Relaxed structures: amorphous SiO2/HfO2 with an oxide layer of 50% Sc and 50% Yb

Each slab has the added oxide between SiO2 below and HfO2 above. Learned potentials melted, quenched and relaxed it. DFT then relaxed only its middle, for up to 12 steps.

A slab (Hf24O108Sc4Si24Yb4), relaxed in r2SCAN:
164
Lattice="10.5 0 0 0 10.5 0 0 0 29" pbc="T T F"
O 4.816 9.271 5.286
O 5.303 1.534 5.413
O 2.946 6.941 5.51
O 7.318 10.379 5.498
O 1.127 8.597 5.601
O 5.71 4.229 5.714
Si 5.718 0.02 5.86
O 1.994 0.681 5.93
O 5.503 6.865 5.994
Si 4.252 7.87 6.002
O 0.053 6.23 6.077
O 7.854 5.862 6.212
Si 1.434 7.113 6.195
O 9.991 10.393 6.204
Si 5.011 2.874 6.295
O 3.381 3.003 6.261
O 0.699 2.908 6.37
Si 1.025 9.971 6.429
Si 8.499 0.38 6.51
O 8.59 2.023 6.487
Si 6.28 5.552 6.501
Si 2.096 2.129 6.686
Si 9.253 5.872 7.045
Si 9.8 2.844 7.217
O 5.594 0.103 7.483
O 3.852 8.416 7.469
O 9.397 4.352 7.583
O 5.571 2.79 7.839
O 1.685 7.072 7.815
O 1.512 9.627 7.959
O 8.112 10.235 7.953
O 6.005 5.307 8.102
O 2.183 1.842 8.29
O 9.069 6.907 8.308
Si 2.499 8.381 8.351
O 10.091 1.973 8.554
Si 6.66 10.375 8.665
Si 5.738 3.947 8.978
O 6.892 8.755 9.193
Si 0.981 1.943 9.408
Si 8.001 7.575 9.482
O 4.324 4.287 9.69
O 2.914 8.253 9.896
O 6.503 0.76 9.975
O 6.994 6.475 10.104
O 6.899 3.9 10.166
O 0.909 0.588 10.331
O 0.968 3.188 10.405
O 8.996 7.84 10.792
Si 6.924 5.26 11.143
O 4.783 9.603 11.129
O 4.464 1.607 11.192
Sc 3.708 5.294 11.192
O 0.272 5.822 11.244
Si 5.645 0.482 11.344
Si 3.462 8.756 11.314
Sc 10.209 3.951 11.737
Si 9.571 6.723 11.841
Si 1.226 0.387 11.885
O 5.559 5.332 11.995
O 8.367 5.415 11.997
O 2.191 9.524 12.025
O 3.801 7.44 12.197
Si 3.596 2.162 12.416
O 3.582 3.75 12.429
O 2.093 1.61 12.452
O 6.464 0.486 12.682
O 0.077 0.146 12.974
O 9.192 2.768 13.349
O 9.99 7.354 13.318
O 0.8 4.068 13.372
O 2.792 5.757 13.578
O 6.673 3.375 13.684
O 4.275 1.78 13.84
Si 3.715 7.108 13.897
Yb 0.949 8.966 13.987
Yb 4.894 4.358 14.155
Si 8.14 3.549 14.298
Si 1.782 4.734 14.384
O 2.851 8.294 14.511
O 4.97 6.462 14.625
Yb 6.527 1.042 14.691
Yb 10.047 1.391 14.951
O 8.524 4.933 15.075
O 2.651 3.618 15.213
O 8.383 0.006 15.306
Sc 9.602 6.661 15.317
O 1.636 0.458 15.358
O 1.097 5.665 15.528
O 4.893 0.2 15.742
Hf 3.377 1.57 15.651
O 8.026 2.583 15.662
O 0.195 8.651 15.872
O 5.025 3.047 16.027
O 8.167 7.746 15.985
O 10.493 3.255 16.174
Hf 8.612 9.324 16.956
Hf 8.741 3.934 17.13
O 10.15 0.521 17.259
Hf 1.31 4.433 17.274
O 9.892 5.715 17.311
Hf 1.302 9.706 17.255
O 3.123 0.426 17.415
O 3.308 5.458 17.361
O 6.702 4.917 17.524
Sc 4.734 9.488 17.468
O 6.752 10.202 17.547
Hf 4.824 4.084 17.695
O 2.753 3.016 17.9
O 2.759 8.434 17.908
O 8.112 2.422 18.352
O 5.178 7.67 18.36
O 10.48 8.614 18.358
O 10.491 3.401 18.579
O 8.12 7.815 18.634
Hf 3.318 6.757 18.849
O 5.145 2.5 18.883
Hf 6.726 6.443 18.917
Hf 6.719 1.089 18.971
Hf 10.006 1.526 18.987
Hf 9.927 6.824 18.99
Hf 3.282 1.486 19.057
O 1.403 5.809 19.195
O 4.842 0.053 19.421
O 1.393 0.513 19.362
O 8.474 0.194 19.533
O 4.876 5.366 19.49
O 8.443 5.4 19.531
O 3.164 1.357 21.093
O 6.66 1.354 21.094
O 10.165 1.353 21.099
O 3.166 6.607 21.101
O 6.662 6.603 21.103
O 10.161 6.603 21.103
O 3.159 4.08 21.295
O 6.66 4.079 21.294
O 10.165 4.076 21.294
O 3.16 9.332 21.298
O 6.663 9.326 21.293
O 10.162 9.327 21.29
Hf 1.412 5.192 21.587
Hf 4.911 5.194 21.588
Hf 8.414 5.193 21.585
Hf 1.411 10.443 21.58
Hf 4.913 10.441 21.581
Hf 8.411 10.442 21.58
Hf 3.161 2.604 22.68
Hf 6.66 2.606 22.678
Hf 10.162 2.607 22.681
Hf 3.161 7.857 22.685
Hf 6.663 7.855 22.685
Hf 10.162 7.859 22.682
O 1.419 1.311 23.053
O 4.913 1.311 23.052
O 8.405 1.314 23.05
O 1.41 3.751 23.113
O 4.908 3.751 23.109
O 8.413 3.753 23.105
O 1.418 6.564 23.057
O 4.912 6.56 23.062
O 8.414 6.563 23.058
O 1.407 9.004 23.107
O 4.913 9.001 23.106
O 8.413 9.005 23.106

A slab (Hf24O108Sc4Si24Yb4), relaxed in r2SCAN:
164
Lattice="10.5 0 0 0 10.5 0 0 0 29" pbc="T T F"
O 3.835 1.949 5.283
O 5.42 7.312 5.282
O 7.179 9.641 5.443
O 4.566 9.791 5.365
O 4.214 4.76 5.53
O 2.009 0.063 5.717
O 2.869 7.014 5.821
O 0.617 8.298 5.774
Si 5.799 8.831 5.848
O 9.753 10.49 5.775
Si 3.579 0.453 5.926
O 0.619 5.64 5.909
Si 4.319 6.324 6.025
O 7.817 1.751 6.132
Si 3.627 3.347 6.129
Si 8.202 0.136 6.255
O 2.006 3.444 6.307
Si 0.658 9.84 6.271
O 9.778 3.491 6.417
Si 1.352 7.005 6.369
Si 0.667 4.243 6.739
Si 8.435 2.931 7.117
O 5.976 8.555 7.441
O 3.978 0.544 7.504
O 4.425 3.103 7.525
O 7.401 4.099 7.64
O 4.625 6.351 7.628
O 8.092 10.269 7.85
O 0.725 9.852 7.88
O 1.272 7.04 8.003
O 0.771 4.534 8.338
Si 4.677 1.736 8.363
O 9.277 6.006 8.405
O 8.822 2.155 8.484
Si 5.634 7.336 8.454
O 6.238 1.427 8.687
Si 7.907 5.197 8.758
Si 7.788 0.97 8.898
O 6.863 6.361 8.904
Si 0.068 6.74 9.052
Si 0.869 9.359 9.45
O 10.208 8.2 9.585
O 4.907 8.004 9.713
O 3.943 1.883 9.784
O 2.365 8.841 9.79
Si 1.118 4.366 9.898
O 8.102 4.398 10.147
O 2.635 4.089 10.228
O 7.97 0.563 10.416
O 0.672 5.903 10.379
O 0.052 3.362 10.576
Si 3.686 8.46 10.708
O 0.408 10.305 10.721
Si 3.497 2.89 10.97
Si 9.143 3.83 11.235
O 4.099 9.724 11.616
O 3.428 7.198 11.698
O 4.703 3.505 11.823
O 2.411 2.134 11.902
Si 7.917 1.029 11.958
O 8.461 2.601 12.066
Si 10.417 9.786 12.203
O 9.442 4.944 12.362
O 10.442 8.196 12.441
O 9.003 0.022 12.628
O 6.434 1.034 12.575
Sc 0.519 6.353 12.737
Sc 5.03 10.095 13.284
O 6.104 8.245 13.412
O 0.891 10.34 13.424
Sc 4.185 6.867 13.469
Yb 5.497 2.845 13.624
Hf 2.044 1.454 13.671
O 2.306 6.008 13.835
O 4.048 1.372 14.023
O 0.559 2.777 14.133
Yb 8.902 4.101 14.326
O 3.7 8.713 14.472
O 5.212 5.305 14.605
O 10.326 5.811 14.604
O 7.345 2.519 14.7
Si 6.901 8.598 14.815
O 8.497 8.692 14.964
O 6.318 10.15 15.082
Yb 10.338 9.535 15.45
O 7.609 5.18 15.619
Hf 1.461 5.838 15.639
O 1.358 8.034 15.57
O 1.82 0.935 15.761
Si 6.162 5.879 15.818
Si 2.952 8.352 15.835
O 9.422 0.945 15.918
O 6.246 7.5 15.853
Hf 7.42 0.992 16.122
Hf 0.355 2.382 16.072
O 1.914 3.961 16.331
O 9.425 3.686 16.392
O 3.318 6.81 16.37
O 3.18 9.157 17.244
O 6.613 2.375 17.367
O 5.992 5.436 17.421
O 7.486 9.984 17.511
Hf 7.82 4.136 17.573
O 0.624 9.793 17.554
Sc 2.326 0.554 17.732
O 1.118 5.974 17.844
O 0.945 2.196 18.005
Hf 2.346 3.836 18.306
O 3.569 2.232 18.422
Hf 2.887 7.188 18.405
O 8.715 5.532 18.606
O 3.633 5.279 18.823
O 8.734 2.906 18.883
Yb 5.592 2.242 19.288
O 9.392 7.986 19.317
Hf 7.644 9.417 19.318
Hf 5.622 6.048 19.406
Hf 10.312 6.125 19.411
O 4.407 7.631 19.376
Hf 0.303 9.386 19.434
O 9.291 0.218 19.619
Hf 10.213 2.034 19.593
O 1.021 4.09 19.844
O 6.408 4.164 19.798
O 1.462 7.649 19.841
O 1.464 0.535 19.881
O 6.861 7.569 19.908
O 6.601 0.509 19.958
O 0.12 2.345 21.561
O 5.366 2.361 21.56
O 0.124 5.848 21.563
O 5.369 5.851 21.561
O 5.368 9.348 21.553
O 0.117 9.354 21.556
O 7.899 5.849 21.75
O 2.644 9.354 21.748
O 2.645 2.355 21.76
O 7.894 2.354 21.755
O 2.647 5.852 21.756
O 7.891 9.35 21.759
Hf 1.529 0.603 22.042
Hf 6.782 0.603 22.042
Hf 1.532 4.103 22.047
Hf 6.778 4.103 22.045
Hf 1.532 7.603 22.04
Hf 6.781 7.598 22.041
Hf 4.115 2.354 23.146
Hf 9.366 2.35 23.144
Hf 9.365 5.849 23.143
Hf 4.117 5.853 23.146
Hf 9.368 9.35 23.141
Hf 4.115 9.352 23.136
O 0.159 0.598 23.515
O 5.408 0.604 23.509
O 0.158 4.098 23.517
O 5.409 4.106 23.52
O 0.159 7.605 23.51
O 5.409 7.603 23.513
O 2.968 0.601 23.567
O 8.219 0.603 23.569
O 2.968 4.106 23.577
O 8.217 4.103 23.572
O 2.968 7.606 23.567
O 8.219 7.596 23.569

A slab (Hf24O108Sc4Si24Yb4), relaxed in r2SCAN:
164
Lattice="10.5 0 0 0 10.5 0 0 0 29" pbc="T T F"
O 3.696 0.195 5.328
O 1.957 2.213 5.366
O 0.95 10.071 5.415
O 6.264 9.827 5.528
O 7.103 7.134 5.701
O 8.821 9.131 5.711
Si 2.177 0.62 5.788
O 6.562 4.452 5.796
O 9.173 5.46 5.792
O 1.336 4.87 5.882
O 0.394 7.495 6.043
O 3.919 3.954 6.141
Si 5.102 0.3 6.184
Si 2.313 3.588 6.232
Si 7.601 5.665 6.238
Si 7.304 8.705 6.156
Si 10.387 9.056 6.199
O 5.554 1.892 6.304
Si 0.138 5.901 6.393
Si 5.445 3.518 6.598
O 2.238 0.575 7.396
O 10.259 9.547 7.742
O 4.855 10.169 7.669
O 2.057 3.175 7.779
O 6.982 8.707 7.77
O 7.612 5.646 7.861
O 0.058 5.784 8.007
O 5.776 3.847 8.188
Si 1.889 1.726 8.464
Si 5.565 8.991 8.534
O 4.657 7.613 8.574
O 0.335 1.472 8.86
Si 6.919 4.729 8.992
O 1.925 7.338 9.047
Si 10.296 10.442 9.07
O 8.702 0.074 9.338
Si 0.655 6.339 9.384
O 2.968 1.518 9.602
O 7.885 3.584 9.688
Si 3.419 7.48 9.681
O 6.169 9.659 9.93
O 1.302 5.028 10.12
O 6.337 5.64 10.187
O 10.029 7.083 10.293
O 3.52 8.918 10.436
O 0.526 10.037 10.507
Si 7.61 10.259 10.485
O 3.522 6.196 10.707
Si 3.086 1.965 11.123
O 3.442 3.538 11.135
Si 2.576 4.928 11.123
O 7.364 1.26 11.152
Si 7.962 2.831 11.171
O 8.316 9.014 11.327
Si 9.144 7.622 11.596
O 4.096 0.862 11.738
O 1.599 1.704 11.816
O 9.413 2.817 11.828
Si 6.772 5.491 11.757
Si 3.705 9.76 11.802
Si 0.927 0.138 11.99
O 8.07 6.449 11.973
O 7.024 3.902 12.063
O 2.228 9.765 12.51
O 1.845 4.847 12.581
O 4.86 9.049 12.636
O 5.551 6.026 12.668
O 10.22 7.817 12.821
O 10.373 0.262 13.175
Yb 0.39 3.221 13.223
O 3.115 6.949 13.581
Hf 1.155 6.485 13.775
O 10.063 5.12 13.903
Si 4.613 6.483 13.909
Si 5.58 9.191 14.072
O 7.095 9.688 14.074
O 5.433 7.667 14.712
Sc 10.006 9.344 14.656
O 1.81 2.512 14.791
O 4.695 5.255 14.981
O 4.812 10.252 15.059
O 0.354 7.574 15.334
O 1.476 5.379 15.426
Sc 3.008 4.049 15.452
Yb 2.915 0.797 15.685
O 8.171 4.247 15.806
Hf 9.745 5.603 15.844
O 1.156 9.888 15.761
Yb 6.889 0.234 15.919
O 4.331 2.544 15.957
Sc 6.588 5.489 15.962
O 8.138 6.835 15.962
O 8.73 9.605 16.269
Hf 1.304 8.422 17.173
O 3.139 9.586 17.394
O 2.887 4.199 17.534
O 6.19 4.256 17.548
O 10.123 4.519 17.515
O 6.278 9.409 17.459
O 6.482 1.61 17.572
O 6.201 6.877 17.603
O 2.879 7.096 17.6
Hf 8.056 8.116 17.624
O 2.72 1.636 17.702
O 9.923 1.818 17.671
O 10.021 7.254 17.697
Yb 8.203 3.171 17.766
Hf 4.593 2.972 17.917
Hf 4.597 8.262 18.025
Sc 1.107 3.038 18.089
O 0.927 9.748 18.707
O 8.26 9.765 18.975
Hf 2.801 0.286 19.145
Hf 2.809 5.647 19.149
Hf 6.45 0.347 19.179
Hf 9.843 0.526 19.168
Hf 6.338 5.567 19.212
Hf 9.991 5.79 19.197
O 8.159 4.63 19.271
O 4.562 4.494 19.404
O 4.641 9.7 19.423
O 4.638 1.698 19.538
O 1.147 4.484 19.481
O 8.069 7.1 19.507
O 4.597 7.019 19.624
O 1.133 1.652 19.684
O 8.083 1.721 19.655
O 1.179 6.981 19.665
O 2.863 0.597 21.265
O 6.368 0.597 21.266
O 9.866 0.597 21.267
O 2.87 5.848 21.266
O 6.372 5.847 21.262
O 9.868 5.846 21.264
O 2.871 3.125 21.466
O 6.373 3.126 21.463
O 9.871 3.125 21.464
O 2.87 8.376 21.46
O 6.369 8.375 21.457
O 9.871 8.375 21.46
Hf 1.121 7.264 21.747
Hf 4.62 7.264 21.745
Hf 8.12 7.263 21.745
Hf 1.12 2.013 21.751
Hf 4.623 2.015 21.75
Hf 8.121 2.013 21.752
Hf 6.373 4.602 22.85
Hf 6.369 9.848 22.849
Hf 2.872 4.599 22.852
Hf 9.871 4.599 22.852
Hf 9.868 9.849 22.85
Hf 2.869 9.851 22.85
O 1.117 0.645 23.224
O 4.617 0.646 23.222
O 8.118 0.646 23.227
O 1.121 5.894 23.22
O 4.623 5.896 23.219
O 8.12 5.898 23.223
O 1.12 3.453 23.279
O 4.624 3.455 23.276
O 8.121 3.456 23.276
O 1.119 8.704 23.272
O 4.62 8.703 23.273
O 8.117 8.705 23.269

A slab (Hf24O108Sc4Si24Yb4), relaxed in r2SCAN:
164
Lattice="10.5 0 0 0 10.5 0 0 0 29" pbc="T T F"
O 8.274 3.358 5.299
O 6.327 1.685 5.38
O 5.627 4.313 5.614
O 10.084 5.055 5.708
O 4.597 10.316 5.74
O 1.891 0.118 5.839
Si 6.782 3.162 5.871
O 0.167 2.249 6.013
O 9.786 10.264 6.14
Si 9.652 3.538 6.155
O 1.067 7.062 6.161
O 9.02 7.674 6.18
O 7.184 9.766 6.242
Si 5.993 0.391 6.308
O 3.271 8.268 6.38
Si 0.534 0.724 6.543
O 3.303 5.57 6.455
Si 10.114 6.482 6.518
Si 3.222 9.884 6.46
Si 8.67 9.215 6.671
Si 4.653 4.762 6.88
Si 2.508 6.942 6.872
O 6.888 3.154 7.499
O 4.352 3.371 7.716
O 9.363 3.619 7.738
O 5.704 0.952 7.832
O 5.41 5.811 7.846
O 3.261 10.345 8.012
O 9.987 6.098 8.11
O 0.81 0.624 8.172
Si 5.638 2.513 8.305
O 8.748 9.251 8.292
O 2.224 7.022 8.465
Si 9.175 4.836 8.777
O 6.569 7.898 8.79
O 7.698 5.417 9.041
Si 6.348 6.304 9.046
Si 2.168 0.381 9.062
Si 7.657 8.902 9.435
O 6.082 2.414 9.861
Si 1.837 7.814 9.858
O 1.955 9.438 9.854
O 6.963 10.276 9.894
O 9.835 4.367 10.137
O 2.792 1.345 10.217
O 5.519 6.283 10.459
O 0.367 7.617 10.513
Si 6.514 1.069 10.726
O 8.314 8.102 10.671
O 2.906 7.05 10.794
O 10.24 2.019 11.33
Si 4.331 6.785 11.448
O 5.134 0.751 11.488
Si 10.18 3.661 11.545
Si 9.717 8.231 11.5
Si 3.579 1.139 11.649
O 7.769 1.326 11.744
O 9.841 9.873 11.728
O 1.121 4.187 12.026
Si 9.396 0.874 12.142
O 4.62 8.141 12.321
O 4.103 5.455 12.425
O 9.025 4.068 12.618
O 3.063 10.403 12.634
O 3.357 2.358 12.689
O 9.62 7.371 12.861
O 6.021 3.602 13.31
Si 3.493 8.898 13.258
Hf 2.353 4.303 13.515
Si 5.29 5.009 13.527
O 2.222 7.996 13.485
O 9.357 1.204 13.706
Sc 7.802 2.567 13.734
Sc 8.326 5.753 13.729
O 6.376 6.176 13.668
Hf 3.054 1.307 14.555
O 1.872 2.849 14.717
O 4.208 4.662 14.749
O 1.326 5.441 14.749
O 4.177 9.461 14.661
Yb 0.557 7.626 14.757
O 6.499 1.545 14.914
O 8.035 4.099 15.044
O 1.612 0.18 15.075
O 9.169 6.554 15.395
O 9.841 9.266 15.632
O 6.539 8.991 15.652
Sc 5.928 3.422 15.813
Si 4.965 8.634 15.901
O 4.203 1.822 16.106
Yb 10.103 4.303 16.08
O 4.473 7.154 16.06
Sc 8.322 8.234 16.289
Hf 0.209 0.481 16.369
Yb 3.028 5.698 16.541
O 9.78 2.27 16.615
Hf 6.297 0.637 16.664
O 1.475 7.23 16.696
O 6.946 2.485 17.189
O 4.748 9.574 17.242
O 1.587 4.185 17.354
O 4.635 4.154 17.465
O 7.983 10.368 17.451
O 1.651 1.505 17.696
O 1.001 9.622 17.731
O 8.848 4.723 17.796
Hf 3.438 2.295 18.052
O 8.589 7.78 18.272
O 5.227 1.22 18.407
Yb 8.637 2.62 18.492
Hf 1.432 7.754 18.588
O 2.803 6.211 18.761
O 6.557 6.232 19.13
O 9.757 0.851 19.167
Hf 1.391 4.7 19.247
Hf 8.542 5.948 19.245
O 0.141 6.322 19.25
Hf 8.533 9.626 19.212
Hf 5.238 4.839 19.272
Hf 4.666 10.042 19.279
Hf 1.215 0.268 19.35
O 3.145 0.951 19.598
O 2.95 8.898 19.632
O 6.689 3.613 19.747
O 3.224 3.672 19.68
O 6.587 9.273 19.739
O 10.235 3.629 19.773
O 10.411 8.931 19.817
O 1.431 4.925 21.372
O 4.933 4.929 21.373
O 8.424 4.929 21.374
O 1.431 10.173 21.367
O 4.932 10.177 21.369
O 8.423 10.178 21.368
O 1.435 2.398 21.563
O 4.936 2.4 21.568
O 8.434 2.402 21.566
O 1.434 7.647 21.565
O 4.934 7.65 21.569
O 8.433 7.65 21.566
Hf 3.185 3.514 21.854
Hf 6.684 3.518 21.857
Hf 10.185 3.513 21.854
Hf 3.186 8.763 21.851
Hf 6.683 8.767 21.854
Hf 10.184 8.762 21.85
Hf 1.434 0.926 22.95
Hf 4.935 0.927 22.954
Hf 8.433 0.928 22.952
Hf 1.434 6.177 22.954
Hf 4.935 6.178 22.958
Hf 8.432 6.179 22.957
O 3.184 4.883 23.328
O 6.682 4.885 23.336
O 10.183 4.883 23.325
O 3.183 10.132 23.322
O 6.682 10.134 23.33
O 10.182 10.132 23.32
O 3.184 2.073 23.38
O 6.685 2.075 23.381
O 10.186 2.074 23.379
O 3.183 7.325 23.382
O 6.685 7.326 23.383
O 10.185 7.325 23.38

A slab (Hf24O108Sc4Si24Yb4), relaxed in r2SCAN:
164
Lattice="10.5 0 0 0 10.5 0 0 0 29" pbc="T T F"
O 10.432 10.447 5.002
O 2.629 0.649 5.103
O 0.204 5.222 5.1
O 7.85 9.579 5.126
O 2.8 4.302 5.22
O 0.784 2.546 5.281
O 5.471 4.987 5.332
O 8.093 5.905 5.291
O 6.049 7.687 5.485
O 9.876 7.841 5.454
O 5.212 10.276 5.499
Si 1.084 0.961 5.584
Si 1.238 4.073 5.681
Si 9.383 9.387 5.695
O 4.524 2.376 5.816
Si 6.55 6.152 5.798
Si 9.622 6.257 5.801
Si 4.257 4.004 5.915
Si 6.425 9.243 5.883
Si 4.026 0.804 5.972
O 1.032 0.646 7.172
O 1.184 4.244 7.293
O 9.28 9.691 7.301
O 6.723 6.075 7.393
O 9.85 6.064 7.42
O 3.598 0.367 7.505
O 4.113 4.438 7.473
O 6.734 9.429 7.485
Si 8.024 10.09 8.249
Si 2.177 0.593 8.294
O 7.815 1.216 8.339
Si 0.467 5.274 8.313
O 5.628 2.714 8.619
O 1.401 6.538 8.837
Si 4.667 3.978 8.921
O 1.898 9.492 8.885
Si 6.727 6.101 9.019
Si 6.876 2.041 9.386
O 10.248 4.292 9.353
O 2.095 1.614 9.506
O 5.504 5.202 9.546
Si 1.736 8.011 9.612
O 8.1 5.616 9.718
O 8.183 9.533 9.738
O 6.536 7.531 9.759
O 7.891 3.083 10.079
O 3.624 3.576 10.073
Si 8.903 4.324 10.245
O 6.029 1.157 10.457
O 3.061 7.738 10.481
O 0.378 8.131 10.546
Si 7.35 8.542 10.697
Si 2.594 2.536 10.752
O 1.399 3.432 11.327
O 6.17 9.3 11.546
Si 6.414 0.422 11.838
O 9.455 4.409 11.764
O 8.496 8.085 11.78
O 3.207 1.627 11.947
Si 10.155 8.411 11.933
O 7.909 0.796 12.128
Sc 4.051 7.843 12.143
Si 0.313 3.815 12.457
O 0.105 9.826 12.625
O 3.245 9.607 12.897
O 5.607 6.835 12.998
O 5.384 0.705 13.093
Si 3.701 0.653 13.158
O 10.429 7.473 13.223
O 10.466 2.454 13.299
O 2.791 7.003 13.457
Yb 9.22 0.677 13.644
O 0.907 4.826 13.58
O 6.196 4.37 13.957
Yb 1.558 8.7 14.108
Yb 8.384 7.653 14.206
Si 5.715 5.884 14.272
O 7.936 9.614 14.44
O 3.324 0.98 14.672
O 2.696 3.637 14.933
Hf 2.376 5.615 14.88
O 7.952 1.772 14.979
Sc 0.476 3.321 15.117
Yb 6.367 0.337 15.347
O 9.063 4.167 15.26
O 6.89 6.494 15.281
Hf 7.16 3.48 15.435
O 4.495 5.85 15.427
O 1.6 7.237 15.744
O 9.617 7.331 15.845
O 5.453 2.365 16.017
O 0.467 9.528 16.072
O 5.423 9.236 16.243
Hf 3.422 2.362 16.267
O 1.175 1.991 16.477
O 0.802 4.802 16.472
Sc 9.385 5.465 16.77
Si 0.446 7.911 16.771
O 7.318 4.666 17.167
Hf 5.848 6.313 17.172
O 7.178 0.336 17.455
O 2.985 0.867 17.748
O 3.059 3.876 17.654
Hf 1.01 0.094 17.79
O 1.69 8.481 17.835
O 7.262 7.618 17.938
Sc 0.846 3.363 18.115
O 10.147 7.107 18.116
O 4.569 7.535 18.083
Hf 5.973 9.237 18.073
O 10.2 1.557 18.386
O 9.494 4.31 18.512
O 5.554 5.101 18.728
O 9.757 9.611 18.72
Hf 8.45 0.739 18.901
Hf 7.661 4.286 19.247
Hf 3.033 8.119 19.243
Hf 8.831 7.908 19.372
O 4.519 9.803 19.351
O 4.62 2.634 19.534
Hf 3.796 4.42 19.461
O 2.535 6.215 19.634
Hf 3.568 1.046 19.68
O 7.68 2.38 19.679
O 1.972 2.674 19.707
O 1.877 9.941 19.748
O 7.406 9.604 19.784
O 7.879 6.186 20.097
O 10.373 7.882 21.223
O 5.174 7.991 21.177
O 5.113 4.811 21.255
O 0.041 0.868 21.417
O 0.096 4.529 21.379
O 2.478 7.999 21.403
O 2.496 0.881 21.548
O 5.29 1.033 21.46
O 2.556 4.537 21.462
Hf 1.655 2.745 21.689
Hf 1.449 6.199 21.708
Hf 6.482 9.694 21.695
O 7.751 4.238 21.752
Hf 1.367 9.695 21.772
Hf 6.692 6.064 21.879
O 7.726 8.089 21.923
O 7.801 0.605 22.348
Hf 6.603 2.543 22.838
Hf 3.966 7.972 22.817
Hf 9.329 4.423 22.936
Hf 4.085 4.673 22.971
Hf 9.388 7.765 22.974
Hf 4.017 0.786 23.069
Hf 9.562 1.086 23.069
O 3.242 2.75 23.14
O 0.326 2.749 23.215
O 0.135 6.175 23.277
O 2.822 6.29 23.306
O 5.314 6.502 23.253
O 5.261 9.509 23.265
O 8.195 6.115 23.396
O 2.711 9.632 23.378
O 10.234 9.66 23.422
O 8.413 2.695 23.777
O 5.774 4.028 23.757
O 5.543 1.476 24.077

A slab (Hf24O108Sc4Si24Yb4), relaxed in r2SCAN:
164
Lattice="10.5 0 0 0 10.5 0 0 0 29" pbc="T T F"
O 8.019 7.15 5.276
O 6.321 9.27 5.382
O 5.318 6.712 5.528
O 8.17 0.663 5.731
O 4.869 4.063 5.669
O 5.598 1.404 5.903
O 0.346 6.641 5.923
Si 6.573 7.713 5.854
O 3.066 2.214 6.081
Si 6.651 0.181 6.168
O 2.818 5.676 6.175
O 0.367 1.914 6.32
Si 4.449 5.534 6.269
Si 9.285 6.987 6.315
Si 4.62 2.615 6.401
O 8.524 3.012 6.501
Si 9.27 1.555 6.597
O 1.88 10.378 6.647
Si 1.857 1.486 6.878
Si 1.638 6.504 6.925
O 9.398 8.479 6.967
O 8.886 5.684 7.197
O 2.342 7.92 7.245
O 6.735 7.722 7.474
Si 8.494 4.187 7.613
O 6.513 10.289 7.766
O 9.37 0.597 7.92
O 4.791 5.529 7.864
Si 1.972 9.331 7.88
O 4.869 2.918 8.003
Si 9.541 9.507 8.223
O 7.057 4.287 8.314
O 1.124 5.967 8.392
O 2.27 1.735 8.466
O 9.59 3.572 8.641
Si 6.81 8.898 8.584
Si 5.484 4.293 8.658
O 0.569 9.319 8.716
O 3.149 9.835 8.872
O 8.341 9.054 9.194
Si 2.913 0.773 9.591
O 6.025 8.569 9.92
Si 0.984 5.936 10.012
O 4.376 1.161 10.096
O 5.439 4.63 10.231
Si 9.715 3.634 10.257
O 2.312 5.143 10.519
O 10.119 5.178 10.498
O 0.416 2.714 10.769
O 0.902 7.294 10.887
O 2.038 0.816 10.963
O 8.414 3.126 11.052
O 6.329 1.565 11.418
Si 4.948 0.773 11.547
Si 6.146 8.495 11.539
Si 5.68 5.258 11.723
Si 1.461 2.107 11.809
O 6.182 6.866 11.823
O 4.854 9.566 11.793
Si 7.316 2.634 12.129
Si 2.698 4.918 12.09
O 2.545 3.292 12.262
O 4.209 5.383 12.341
O 7.21 9.38 12.411
O 6.557 4.073 12.495
Si 0.871 7.262 12.555
O 4.069 1.124 12.828
O 1.651 5.802 12.985
O 1.807 8.502 12.985
O 1.001 1.634 13.244
O 7.921 1.572 13.252
O 9.955 7.24 13.266
Sc 3.255 9.717 13.3
Si 7.666 10.438 13.64
O 9.027 9.812 14.172
Yb 3.185 2.279 14.488
O 3.488 4.422 14.703
Yb 0.258 0.373 14.779
O 4.173 8.766 14.752
O 2.478 0.152 14.949
O 6.629 10.449 14.902
Sc 9.434 7.745 15.133
O 5.222 2.313 15.297
O 0.504 8.896 15.591
Sc 1.791 5.251 15.658
O 6.867 7.529 15.77
O 0.026 6.243 15.938
O 6.712 4.819 16.012
O 2.859 6.801 16.035
Hf 5.644 9.003 15.995
Hf 4.909 4.096 16.106
O 10.178 1.647 16.235
Hf 2.383 8.851 16.152
O 2.729 2.881 16.53
Yb 6.744 1.539 16.789
O 5.365 0.068 17.446
Hf 7.077 6.249 17.376
O 8.757 7.665 17.414
O 4.258 8.402 17.395
O 1.965 10.325 17.594
O 8.394 10.369 17.637
O 4.944 5.556 17.724
O 5.355 2.851 17.803
O 8.782 5.208 17.77
O 1.671 5.255 17.784
Yb 3.516 1.431 17.861
O 1.569 7.838 17.865
Hf 10.36 6.589 18.023
Hf 9.781 1.273 18.067
Hf 3.284 6.683 18.174
O 8.117 2.42 18.281
O 6.585 7.932 18.738
O 0.028 2.875 19.094
Hf 8.347 9.028 19.101
Hf 8.703 4.021 19.314
Sc 4.971 4.107 19.345
Hf 1.57 9.269 19.321
Hf 5.048 9.305 19.277
O 3.224 2.825 19.385
Hf 1.666 3.977 19.36
O 10.21 8.11 19.429
O 6.896 5.005 19.625
O 3.433 0.078 19.721
O 10.446 0.123 19.657
O 3.363 8.034 19.667
O 10.382 5.335 19.767
O 3.303 5.354 19.789
O 6.8 10.299 19.82
O 1.602 4.108 21.401
O 5.097 4.109 21.404
O 8.607 4.112 21.403
O 1.597 9.359 21.396
O 5.107 9.36 21.397
O 8.602 9.361 21.396
O 1.606 1.387 21.584
O 5.1 1.388 21.589
O 8.603 1.387 21.589
O 1.603 6.633 21.594
O 5.102 6.636 21.591
O 8.6 6.636 21.592
Hf 3.352 0.27 21.875
Hf 6.852 0.271 21.877
Hf 10.354 0.268 21.876
Hf 3.352 5.517 21.886
Hf 6.851 5.52 21.883
Hf 10.351 5.517 21.886
Hf 1.605 2.852 22.982
Hf 5.101 2.853 22.984
Hf 8.605 2.853 22.982
Hf 1.602 8.103 22.98
Hf 5.103 8.104 22.98
Hf 8.602 8.107 22.981
O 3.35 9.394 23.343
O 3.352 1.7 23.409
O 6.852 1.706 23.405
O 10.356 1.703 23.403
O 3.348 4.143 23.36
O 6.852 4.146 23.354
O 10.357 4.146 23.36
O 3.354 6.953 23.412
O 6.851 6.957 23.409
O 10.35 6.956 23.409
O 6.854 9.399 23.352
O 10.351 9.397 23.351
